Relaxed point defects in Y3Fe4GaO12 (I-42d)

Each is one defect in a periodic cell, named by the atoms that it adds and removes. Nearby atoms may have rearranged, and its site needn't be the most stable one. Unless it was free, the lattice is the bulk crystal's, which may come from another functional.

One interstitial O atom (Fe16Ga4O49Y12), relaxed in r2SCAN+U with the lattice free:
81
Lattice="-6.2253 -6.2079 6.1791 6.2045 -6.1967 -6.1886 6.2344 -6.1871 6.2089" pbc="T T T"
O 6.564 -8.623 -3.447
O 3.893 -5.882 -2.811
O 4.354 -9.675 -2.251
Fe 6.258 -9.333 -1.556
Fe 3.18 -4.637 -1.603
Y 3.298 -7.752 -1.491
O 5.597 -7.443 -1.215
O 1.864 -9.596 -0.921
O 8.102 -8.981 -0.843
O 2.736 -5.787 -0.263
Fe 0.008 -0.079 0.006
O 5.888 -10.016 0.307
O 0.336 -3.858 0.321
O 9.699 -10.526 0.862
O 3.466 -8.096 0.854
O 11.211 -13.137 1.237
O 1.212 -11.711 1.176
O 5.039 -5.503 1.26
Fe 3.072 -12.401 1.513
Ga -1.558 -9.336 1.541
Y 1.55 -9.277 1.513
Y 7.806 -9.306 1.542
Fe 3.128 -6.202 1.545
Ga 1.555 -3.143 1.522
Fe 9.343 -12.422 1.579
Fe 4.674 -9.332 1.554
O 4.94 -13.036 1.798
O 7.464 -11.676 1.829
O 1.213 -6.898 1.789
O -1.272 -5.515 1.888
O 3.415 -10.54 2.23
O 8.987 -14.272 2.293
O 2.76 -4.334 2.258
O -0.324 -10 2.746
O 5.904 -8.629 2.777
Fe 6.122 -12.21 3.001
Y 0.018 -12.406 3.07
Fe 0.018 -6.207 3.056
Y 6.223 -6.247 3.098
O 2.408 -12.745 3.401
O 3.82 -6.566 3.429
O 4.294 -15.26 3.925
O 8.106 -9.653 3.946
O 1.898 -8.936 3.928
O 6.301 -13.793 4.061
O 5.417 -11.116 4.323
O -0.678 -7.426 4.286
O 0.734 -4.991 4.286
O 7.459 -13.035 4.546
Fe 3.115 -13.978 4.618
Y 3.078 -10.831 4.638
Fe 0.007 -9.282 4.639
Y -3.114 -7.761 4.624
Y 3.094 -4.685 4.638
Ga -3.128 -4.645 4.604
Fe 6.163 -15.694 4.665
Fe 6.243 -9.305 4.654
Ga 3.124 -7.757 4.655
O 0.708 -11.162 4.955
O 6.954 -7.467 4.984
O -1.844 -9.601 5.308
O 4.333 -8.945 5.373
O -2.439 -5.858 5.812
O 3.778 -12.747 5.876
O 2.417 -6.561 5.872
Y 0.015 -6.219 6.149
Fe 0.029 -12.391 6.193
Y 6.066 -12.421 6.195
O 5.869 -14.84 6.506
O 0.338 -8.61 6.528
O 2.769 -10.531 7.049
O -3.466 -8.119 7.017
O 1.251 -13.123 7.411
Y -1.564 -9.328 7.728
Y 4.672 -9.3 7.75
Fe 3.098 -12.395 7.751
Fe 1.554 -9.301 7.779
O 3.475 -14.297 8.446
O 0.335 -10.074 8.973
O 2.396 -12.057 9.621
O -0.724 -11.269 11.178
